Relaxed structures: amorphous Ta0.6Ge0.4O1.67N0.42 on 4H-SiC

The learned potential PET-MAD made the insulator by melting and quenching. DFT then relaxed each cell, the stacks only partly.

A periodic stack with two interfaces, and hydrogen caps where the channel is cut (C120Ge13H24N16O64Si120Ta20), relaxed in r2SCAN:
377
Lattice="9.2284 5.328 0 -9.2284 5.328 0 0 0 47.0491" pbc="T T T"
Si 1.535 2.624 0.003
Si -1.567 2.659 0.001
Si -6.173 5.309 -0.003
Si -0.013 5.288 0.007
Si 4.619 7.929 -0.003
Si -4.646 7.956 0
Si -1.573 7.997 0.027
Si 3.059 5.299 0.087
Si 6.188 5.293 0.087
C -4.601 4.416 0.518
C 0.014 7.094 0.539
C -0.02 1.754 0.58
C -1.561 4.44 0.594
C 1.516 4.403 0.637
C 4.611 4.414 0.634
C 3.077 7.09 0.65
C -6.169 7.076 0.657
C -3.093 7.095 0.656
C 6.148 7.092 0.673
C -1.504 9.746 0.676
C 1.547 9.744 0.657
Si -3.078 1.778 2.532
Si -0.004 1.771 2.494
Si -4.607 4.437 2.47
Si -1.547 4.443 2.494
Si 1.531 4.429 2.521
Si 4.616 4.431 2.52
Si -6.154 7.098 2.521
Si -3.083 7.101 2.513
Si 0.005 7.105 2.486
Si 3.077 7.108 2.525
Si -1.529 9.764 2.531
Si 1.539 9.763 2.52
C -1.538 0.888 3.142
C 1.538 0.888 3.142
C -6.152 3.552 3.142
C -3.076 3.552 3.142
C 0 3.552 3.142
C 3.076 3.552 3.142
C 6.152 3.552 3.142
C -4.614 6.216 3.142
C -1.538 6.216 3.142
C 1.538 6.216 3.142
C 4.614 6.216 3.142
C 0 8.88 3.142
Si -1.538 0.888 5.036
Si 1.538 0.888 5.036
Si -6.152 3.552 5.036
Si -3.076 3.552 5.036
Si 0 3.552 5.036
Si 3.076 3.552 5.036
Si 6.152 3.552 5.036
Si -4.614 6.216 5.036
Si -1.538 6.216 5.036
Si 1.538 6.216 5.036
Si 4.614 6.216 5.036
Si 0 8.88 5.036
C -3.076 1.776 5.666
C 0 1.776 5.666
C 3.076 1.776 5.666
C -7.69 4.44 5.666
C -4.614 4.44 5.666
C -1.538 4.44 5.666
C 1.538 4.44 5.666
C 4.614 4.44 5.666
C 7.69 4.44 5.666
C -3.076 7.104 5.666
C 0 7.104 5.666
C 3.076 7.104 5.666
Si -3.076 1.776 7.554
Si 0 1.776 7.554
Si 3.076 1.776 7.554
Si -7.69 4.44 7.554
Si -4.614 4.44 7.554
Si -1.538 4.44 7.554
Si 1.538 4.44 7.554
Si 4.614 4.44 7.554
Si 7.69 4.44 7.554
Si -3.076 7.104 7.554
Si 0 7.104 7.554
Si 3.076 7.104 7.554
C 0 0 8.178
C -4.614 2.664 8.178
C -1.538 2.664 8.178
C 1.538 2.664 8.178
C 4.614 2.664 8.178
C -6.152 5.328 8.178
C -3.076 5.328 8.178
C 0 5.328 8.178
C 3.076 5.328 8.178
C 6.152 5.328 8.178
C -1.538 7.992 8.178
C 1.538 7.992 8.178
Si 0 0 10.071
Si -4.614 2.664 10.071
Si -1.538 2.664 10.071
Si 1.538 2.664 10.071
Si 4.614 2.664 10.071
Si -6.152 5.328 10.071
Si -3.076 5.328 10.071
Si 0 5.328 10.071
Si 3.076 5.328 10.071
Si 6.152 5.328 10.071
Si -1.538 7.992 10.071
Si 1.538 7.992 10.071
C -3.076 1.776 10.702
C 0 1.776 10.702
C 3.076 1.776 10.702
C -7.69 4.44 10.702
C -4.614 4.44 10.702
C -1.538 4.44 10.702
C 1.538 4.44 10.702
C 4.614 4.44 10.702
C 7.69 4.44 10.702
C -3.076 7.104 10.702
C 0 7.104 10.702
C 3.076 7.104 10.702
H -3.076 1.776 11.772
H 0 1.776 11.772
H 3.076 1.776 11.772
H -7.69 4.44 11.772
H -4.614 4.44 11.772
H -1.538 4.44 11.772
H 1.538 4.44 11.772
H 4.614 4.44 11.772
H 7.69 4.44 11.772
H -3.076 7.104 11.772
H 0 7.104 11.772
H 3.076 7.104 11.772
H -3.076 1.776 15.632
H 0 1.776 15.632
H 3.076 1.776 15.632
H -7.69 4.44 15.632
H -4.614 4.44 15.632
H -1.538 4.44 15.632
H 1.538 4.44 15.632
H 4.614 4.44 15.632
H 7.69 4.44 15.632
H -3.076 7.104 15.632
H 0 7.104 15.632
H 3.076 7.104 15.632
C -3.076 1.776 16.702
C 0 1.776 16.702
C 3.076 1.776 16.702
C -7.69 4.44 16.702
C -4.614 4.44 16.702
C -1.538 4.44 16.702
C 1.538 4.44 16.702
C 4.614 4.44 16.702
C 7.69 4.44 16.702
C -3.076 7.104 16.702
C 0 7.104 16.702
C 3.076 7.104 16.702
Si 0 0 17.333
Si -4.614 2.664 17.333
Si -1.538 2.664 17.333
Si 1.538 2.664 17.333
Si 4.614 2.664 17.333
Si -6.152 5.328 17.333
Si -3.076 5.328 17.333
Si 0 5.328 17.333
Si 3.076 5.328 17.333
Si 6.152 5.328 17.333
Si -1.538 7.992 17.333
Si 1.538 7.992 17.333
C 0 0 19.227
C -4.614 2.664 19.227
C -1.538 2.664 19.227
C 1.538 2.664 19.227
C 4.614 2.664 19.227
C -6.152 5.328 19.227
C -3.076 5.328 19.227
C 0 5.328 19.227
C 3.076 5.328 19.227
C 6.152 5.328 19.227
C -1.538 7.992 19.227
C 1.538 7.992 19.227
Si -3.076 1.776 19.85
Si 0 1.776 19.85
Si 3.076 1.776 19.85
Si -7.69 4.44 19.85
Si -4.614 4.44 19.85
Si -1.538 4.44 19.85
Si 1.538 4.44 19.85
Si 4.614 4.44 19.85
Si 7.69 4.44 19.85
Si -3.076 7.104 19.85
Si 0 7.104 19.85
Si 3.076 7.104 19.85
C -3.076 1.776 21.738
C 0 1.776 21.738
C 3.076 1.776 21.738
C -7.69 4.44 21.738
C -4.614 4.44 21.738
C -1.538 4.44 21.738
C 1.538 4.44 21.738
C 4.614 4.44 21.738
C 7.69 4.44 21.738
C -3.076 7.104 21.738
C 0 7.104 21.738
C 3.076 7.104 21.738
Si -1.538 0.888 22.369
Si 1.538 0.888 22.369
Si -6.152 3.552 22.369
Si -3.076 3.552 22.369
Si 0 3.552 22.369
Si 3.076 3.552 22.369
Si 6.152 3.552 22.369
Si -4.614 6.216 22.369
Si -1.538 6.216 22.369
Si 1.538 6.216 22.369
Si 4.614 6.216 22.369
Si 0 8.88 22.369
C -1.538 0.888 24.262
C 1.538 0.888 24.262
C -6.152 3.552 24.262
C -3.076 3.552 24.262
C 0 3.552 24.262
C 3.076 3.552 24.262
C 6.152 3.552 24.262
C -4.614 6.216 24.262
C -1.538 6.216 24.262
C 1.538 6.216 24.262
C 4.614 6.216 24.262
C 0 8.88 24.262
Si -3.079 1.788 24.888
Si 0.002 1.774 24.932
Si 3.084 1.782 24.931
Si -7.689 4.447 24.911
Si -4.616 4.447 24.918
Si -1.541 4.444 24.928
Si 1.539 4.438 24.876
Si 4.616 4.444 24.889
Si 7.694 4.458 24.884
Si -3.09 7.1 24.876
Si 0.01 7.096 24.855
Si 3.079 7.12 24.915
C -3.075 1.808 26.742
C 1.551 4.432 26.722
C -3.094 7.104 26.732
C 0.017 7.082 26.69
C -1.538 4.447 26.844
C -7.686 4.454 26.799
C -4.622 4.467 26.805
C 4.626 4.471 26.757
C 7.695 4.469 26.766
C 3.076 7.145 26.816
C 0.01 1.768 26.852
C 3.102 1.797 26.861
Si -1.534 7.983 27.19
Si 1.548 2.696 27.449
Si 0.042 5.33 27.398
Si 3.065 5.359 27.354
Si 6.155 5.389 27.36
Si 1.495 8 27.409
Si -4.584 2.709 27.489
Si -1.554 2.66 27.458
Si 4.675 2.73 27.476
Si -6.158 5.341 27.453
Si -3.085 5.367 27.487
Si 0.002 10.638 27.514
O -1.498 7.867 28.782
O 0.279 5.278 28.997
O 6.052 5.531 29.002
O 1.202 8.021 29.013
O -1.665 2.5 29.07
O 1.554 2.771 29.104
O -6.249 5.316 29.148
N 3.056 5.265 29.051
N -4.425 2.875 29.187
N 4.918 2.948 29.193
N -3.259 5.491 29.193
N 0.051 10.435 29.256
Ge 1.633 4.424 29.903
Ge 4.556 4.623 29.901
Ge -3.354 7.056 30.193
Ta -0.352 8.401 30.192
Ta -4.548 4.391 30.418
Ta -2.791 1.85 30.533
Ta -7.743 5.49 30.537
O -2.042 7.934 31.086
O 3.146 4.121 31.221
O 0.477 4.293 31.278
N 5.25 5.658 31.298
O -4.417 6.164 31.308
O 0.623 7.101 31.293
O -6.392 4.071 31.427
O -3.497 3.332 31.56
O 0.404 9.599 31.601
O 1.315 1.544 31.733
O -1.317 1.874 31.661
Ge 3.92 5.241 32.444
Ta 1.74 8.018 32.442
Ta 0.205 3.045 32.575
N 2.675 6.467 33.112
N -1.165 3.763 33.735
O -1.663 6.71 33.707
O 1.556 3.641 33.792
O 0.662 8.367 33.892
O 4.008 4.45 33.998
Ge -1.214 8.395 34.189
Ge 2.355 5.143 34.519
Ta -1.173 5.253 34.781
N 0.705 5.727 35.31
O 3.293 5.831 36.022
N -1.096 8.095 36.052
O -2.281 5.082 36.333
Ge 0.577 7.187 36.417
N 1.245 8.889 36.792
O -5.25 4.885 37.122
Ge -0.479 9.446 37.206
O 8.362 5.814 37.445
Ta 4.134 6.04 37.629
O 5.85 6.982 37.632
Ge -6.574 3.973 37.848
Ta -3.529 5.352 37.754
O 5.358 4.427 37.945
O 0.553 6.43 38.075
O 3.335 7.706 38.203
Ge -2.032 1.186 38.604
O -1.19 8.701 38.642
O -3.466 7.045 38.666
O 2.976 5.106 38.779
O -3.132 4.264 39.019
O -7.298 5.049 38.993
Ta -2.969 8.764 39.238
O -1.31 2.503 39.508
Ta 1.398 5.825 39.625
O 6.797 5.393 39.913
O 1.012 3.991 40.08
O -5.912 6.792 40.483
O -5.484 4.122 40.731
O 2.499 6.861 40.693
O 4.82 3.799 40.773
Ta -0.141 2.824 40.913
Ta -7.004 5.277 40.936
O 0.615 1.218 40.993
O -0.017 6.343 40.951
O 5.211 6.903 40.978
O 0.895 9.098 40.957
O -1.97 8.685 41.095
Ge 3.807 7.837 41.333
Ge 3.85 2.603 41.672
Ta -0.353 8.051 41.776
Ta 5.977 5.226 41.878
O -0.628 3.715 42.567
N 2.522 3.079 42.766
O 7.302 6.222 42.782
O -4.516 6.838 42.888
N -7.159 5.53 43.036
O 3.22 8.197 42.968
O 6.093 3.727 43.206
O -1.423 6.578 43.161
N 4.681 5.926 43.257
O 1.517 5.983 43.275
O 0.174 8.706 43.44
Ta -0.162 5.276 43.558
Ta 3.188 6.66 44.133
Ta 2.863 1.813 44.153
Ta -3.141 7.461 44.251
Ge 1.375 9.731 44.337
Ta 6.34 6.77 44.43
O -3.011 5.627 45.306
N -4.737 7.808 45.332
O 1.617 2.546 45.41
O -1.756 2.671 45.406
O -0.07 5.154 45.396
O -6.346 5.337 45.41
O 4.64 7.636 45.362
O 1.857 8.133 45.358
O 0.16 10.495 45.411
N 6.366 5.348 45.465
O 2.954 5.375 45.529
O -1.775 8.048 45.468
Si -3.071 5.374 46.919
Si 1.584 8.005 47.025
Si 0.021 10.61 47.031

A periodic stack with two interfaces, and hydrogen caps where the channel is cut (C120Ge13H24N16O64Si120Ta20), relaxed in r2SCAN:
377
Lattice="9.2284 5.328 0 -9.2284 5.328 0 0 0 45.1574" pbc="T T T"
Si 1.532 2.63 0
Si -4.61 2.679 0.026
Si -6.163 5.314 0.032
Si -3.035 5.331 0.03
Si -0.013 5.32 -0.004
Si -1.555 8.005 0.045
Si 4.576 2.65 0.066
Si 1.503 7.976 0.05
C -3.074 1.778 0.595
C -0.016 1.772 0.586
C 1.543 4.43 0.554
C -4.601 4.454 0.625
C 4.599 4.451 0.589
C 7.681 4.456 0.635
C -3.092 7.109 0.619
C 3.07 7.088 0.57
C -1.527 4.432 0.671
C -6.178 7.083 0.671
C -0.024 7.084 0.658
C 1.531 9.755 0.666
Si -3.072 1.776 2.503
Si -0.004 1.774 2.502
Si -4.612 4.444 2.518
Si -1.534 4.436 2.53
Si 1.543 4.438 2.486
Si 4.608 4.447 2.496
Si 7.69 4.446 2.517
Si -6.16 7.097 2.534
Si -3.077 7.104 2.519
Si -0.006 7.097 2.527
Si 3.074 7.094 2.494
Si 1.536 9.765 2.529
C -1.538 0.888 3.142
C 1.538 0.888 3.142
C -6.152 3.552 3.142
C -3.076 3.552 3.142
C 0 3.552 3.142
C 3.076 3.552 3.142
C 6.152 3.552 3.142
C -4.614 6.216 3.142
C -1.538 6.216 3.142
C 1.538 6.216 3.142
C 4.614 6.216 3.142
C 0 8.88 3.142
Si -1.538 0.888 5.036
Si 1.538 0.888 5.036
Si -6.152 3.552 5.036
Si -3.076 3.552 5.036
Si 0 3.552 5.036
Si 3.076 3.552 5.036
Si 6.152 3.552 5.036
Si -4.614 6.216 5.036
Si -1.538 6.216 5.036
Si 1.538 6.216 5.036
Si 4.614 6.216 5.036
Si 0 8.88 5.036
C -3.076 1.776 5.666
C 0 1.776 5.666
C 3.076 1.776 5.666
C -7.69 4.44 5.666
C -4.614 4.44 5.666
C -1.538 4.44 5.666
C 1.538 4.44 5.666
C 4.614 4.44 5.666
C 7.69 4.44 5.666
C -3.076 7.104 5.666
C 0 7.104 5.666
C 3.076 7.104 5.666
Si -3.076 1.776 7.554
Si 0 1.776 7.554
Si 3.076 1.776 7.554
Si -7.69 4.44 7.554
Si -4.614 4.44 7.554
Si -1.538 4.44 7.554
Si 1.538 4.44 7.554
Si 4.614 4.44 7.554
Si 7.69 4.44 7.554
Si -3.076 7.104 7.554
Si 0 7.104 7.554
Si 3.076 7.104 7.554
C 0 0 8.178
C -4.614 2.664 8.178
C -1.538 2.664 8.178
C 1.538 2.664 8.178
C 4.614 2.664 8.178
C -6.152 5.328 8.178
C -3.076 5.328 8.178
C 0 5.328 8.178
C 3.076 5.328 8.178
C 6.152 5.328 8.178
C -1.538 7.992 8.178
C 1.538 7.992 8.178
Si 0 0 10.071
Si -4.614 2.664 10.071
Si -1.538 2.664 10.071
Si 1.538 2.664 10.071
Si 4.614 2.664 10.071
Si -6.152 5.328 10.071
Si -3.076 5.328 10.071
Si 0 5.328 10.071
Si 3.076 5.328 10.071
Si 6.152 5.328 10.071
Si -1.538 7.992 10.071
Si 1.538 7.992 10.071
C -3.076 1.776 10.702
C 0 1.776 10.702
C 3.076 1.776 10.702
C -7.69 4.44 10.702
C -4.614 4.44 10.702
C -1.538 4.44 10.702
C 1.538 4.44 10.702
C 4.614 4.44 10.702
C 7.69 4.44 10.702
C -3.076 7.104 10.702
C 0 7.104 10.702
C 3.076 7.104 10.702
H -3.076 1.776 11.772
H 0 1.776 11.772
H 3.076 1.776 11.772
H -7.69 4.44 11.772
H -4.614 4.44 11.772
H -1.538 4.44 11.772
H 1.538 4.44 11.772
H 4.614 4.44 11.772
H 7.69 4.44 11.772
H -3.076 7.104 11.772
H 0 7.104 11.772
H 3.076 7.104 11.772
H -3.076 1.776 15.632
H 0 1.776 15.632
H 3.076 1.776 15.632
H -7.69 4.44 15.632
H -4.614 4.44 15.632
H -1.538 4.44 15.632
H 1.538 4.44 15.632
H 4.614 4.44 15.632
H 7.69 4.44 15.632
H -3.076 7.104 15.632
H 0 7.104 15.632
H 3.076 7.104 15.632
C -3.076 1.776 16.702
C 0 1.776 16.702
C 3.076 1.776 16.702
C -7.69 4.44 16.702
C -4.614 4.44 16.702
C -1.538 4.44 16.702
C 1.538 4.44 16.702
C 4.614 4.44 16.702
C 7.69 4.44 16.702
C -3.076 7.104 16.702
C 0 7.104 16.702
C 3.076 7.104 16.702
Si 0 0 17.333
Si -4.614 2.664 17.333
Si -1.538 2.664 17.333
Si 1.538 2.664 17.333
Si 4.614 2.664 17.333
Si -6.152 5.328 17.333
Si -3.076 5.328 17.333
Si 0 5.328 17.333
Si 3.076 5.328 17.333
Si 6.152 5.328 17.333
Si -1.538 7.992 17.333
Si 1.538 7.992 17.333
C 0 0 19.227
C -4.614 2.664 19.227
C -1.538 2.664 19.227
C 1.538 2.664 19.227
C 4.614 2.664 19.227
C -6.152 5.328 19.227
C -3.076 5.328 19.227
C 0 5.328 19.227
C 3.076 5.328 19.227
C 6.152 5.328 19.227
C -1.538 7.992 19.227
C 1.538 7.992 19.227
Si -3.076 1.776 19.85
Si 0 1.776 19.85
Si 3.076 1.776 19.85
Si -7.69 4.44 19.85
Si -4.614 4.44 19.85
Si -1.538 4.44 19.85
Si 1.538 4.44 19.85
Si 4.614 4.44 19.85
Si 7.69 4.44 19.85
Si -3.076 7.104 19.85
Si 0 7.104 19.85
Si 3.076 7.104 19.85
C -3.076 1.776 21.738
C 0 1.776 21.738
C 3.076 1.776 21.738
C -7.69 4.44 21.738
C -4.614 4.44 21.738
C -1.538 4.44 21.738
C 1.538 4.44 21.738
C 4.614 4.44 21.738
C 7.69 4.44 21.738
C -3.076 7.104 21.738
C 0 7.104 21.738
C 3.076 7.104 21.738
Si -1.538 0.888 22.369
Si 1.538 0.888 22.369
Si -6.152 3.552 22.369
Si -3.076 3.552 22.369
Si 0 3.552 22.369
Si 3.076 3.552 22.369
Si 6.152 3.552 22.369
Si -4.614 6.216 22.369
Si -1.538 6.216 22.369
Si 1.538 6.216 22.369
Si 4.614 6.216 22.369
Si 0 8.88 22.369
C -1.538 0.888 24.262
C 1.538 0.888 24.262
C -6.152 3.552 24.262
C -3.076 3.552 24.262
C 0 3.552 24.262
C 3.076 3.552 24.262
C 6.152 3.552 24.262
C -4.614 6.216 24.262
C -1.538 6.216 24.262
C 1.538 6.216 24.262
C 4.614 6.216 24.262
C 0 8.88 24.262
Si -3.074 1.779 24.889
Si -0.006 1.768 24.875
Si 3.085 1.78 24.869
Si -4.607 4.443 24.881
Si -1.532 4.442 24.88
Si 1.537 4.441 24.88
Si 4.623 4.442 24.893
Si 7.675 4.444 24.914
Si -3.067 7.102 24.907
Si 0.002 7.097 24.919
Si 3.07 7.097 24.925
Si 1.538 9.763 24.892
C -0.011 1.754 26.739
C 3.108 1.794 26.744
C -1.512 4.442 26.739
C -3.078 1.819 26.765
C -7.682 4.436 26.77
C 1.544 4.423 26.765
C 4.637 4.449 26.789
C -4.598 4.461 26.759
C 7.645 4.458 26.815
C -3.048 7.096 26.82
C 0.011 7.083 26.829
C 3.069 7.082 26.875
Si 1.528 2.618 27.303
Si -6.14 5.343 27.312
Si -4.613 2.705 27.39
Si -1.52 2.678 27.384
Si -3.03 5.309 27.407
Si 0.012 5.281 27.421
Si 3.079 5.263 27.408
Si -4.572 7.994 27.385
Si -0.015 10.646 27.389
Si 6.122 5.433 27.465
Si -1.513 8.003 27.459
Si 1.523 8.007 27.49
O 1.487 2.538 28.923
O -6.08 5.471 28.942
O -1.547 2.754 28.986
O -4.63 2.899 29.006
O -2.831 5.231 29.033
O -0.061 10.514 28.987
O 4.772 2.759 29.058
O 3.075 4.878 29.086
O 0.08 4.994 29.094
O -1.348 8.07 29.087
O 1.359 8.126 29.116
N 5.746 5.676 29.22
Ge 4.729 4.323 29.851
Ta -0.053 8.974 30.243
Ta 1.457 3.924 30.297
Ta -1.71 4.33 30.319
Ge 5.331 7.252 30.253
Ta -6.502 6.04 30.642
O 2.628 2.588 31.099
O 7.676 4.499 31.126
O -7.933 5.038 31.071
O -2.842 3.04 31.168
O -0.027 3.553 31.305
O 2.057 5.37 31.418
O -5.201 5.085 31.593
N -1.71 5.686 31.646
N 4.855 4.358 31.68
N 4.097 7.21 31.656
O 0.013 7.813 31.816
Ge 6.597 4.365 32.44
Ge -5.428 3.493 32.468
Ta 3.508 5.433 32.621
Ta -1.004 6.67 33.026
O 6.547 6.009 33.083
O 1.304 1.617 33.362
N 2.327 9.112 33.397
O 2.589 4.056 33.597
N -2.234 8.396 33.636
O -1.088 2.79 33.787
O -4.092 3.662 33.778
Ta 0.766 3.485 33.938
N 0.24 5.46 34.117
Ta -2.775 2.212 34.152
Ta -7.262 5.398 34.213
O -2.4 5.912 34.26
O 4.052 6.263 34.31
O -5.508 5.989 34.661
Ta -3.837 5.304 35.219
Ge -2.839 8.508 35.358
O -8.464 4.96 35.548
O 6.164 6.473 35.686
O 0.841 3.511 35.754
O -2.507 3.663 35.771
N 4.864 3.947 36.015
Ta 0.608 5.576 36.134
Ta 4.363 5.793 36.193
O 2.372 5.981 36.227
O -3.46 7.019 36.294
O -0.094 7.272 36.28
O -1.631 9.348 36.328
O -4.585 4.524 36.811
Ta 0.128 9.219 37.023
Ge -3.346 3.32 37.301
O 1.959 8.542 37.291
N 4.747 7.26 37.651
Ta 4.571 2.86 37.807
O 3.694 4.796 38.028
O -8.611 5.396 38.184
N 0.502 4.898 38.295
Ta 3.22 8.074 38.535
N 2.67 2.563 38.58
N -2.43 4.075 38.679
O -4.387 6.465 38.681
O -0.577 8.356 38.654
O 5.946 3.525 38.828
Ge 2.167 4.317 38.878
Ge -0.716 3.939 39.326
O -5.226 4.16 39.365
Ta 1.357 1.257 39.483
O 2.461 6.774 39.664
N -0.007 2.399 39.797
Ta -3.539 5.274 39.828
Ta -1.722 8.467 40.043
O -2.507 6.805 40.382
O 2.404 4.612 40.753
O 7.298 4.889 40.909
O -1.45 4.553 40.995
O -7.992 5.292 40.979
O 4.799 6.429 41.235
O 2.572 1.916 41.286
O -0.214 8.15 41.252
O 4.919 3.741 41.409
O -4.103 4.698 41.527
Ta 2.966 6.452 41.564
O 2.869 8.33 41.59
Ge 5.878 5.16 41.832
Ta 3.258 3.394 42.258
Ge -7.642 6.06 42.543
Ge -5.316 4.034 42.551
Ge -1.492 4.484 42.742
Ge -0.04 8.828 42.814
N 2.99 5.234 43.222
N 0.115 10.57 43.409
O 1.615 2.464 43.482
O -4.603 2.769 43.547
O -1.523 2.862 43.472
N -6.201 5.296 43.451
O -0.093 5.258 43.497
O 6.163 5.394 43.509
O 4.359 2.664 43.615
O -2.835 5.317 43.558
O 1.336 7.934 43.57
O -1.49 8.127 43.577
Si 3.065 5.321 45.008
Si -1.545 2.687 45.124
Si 6.148 5.327 45.141
Si 0.002 10.645 45.153
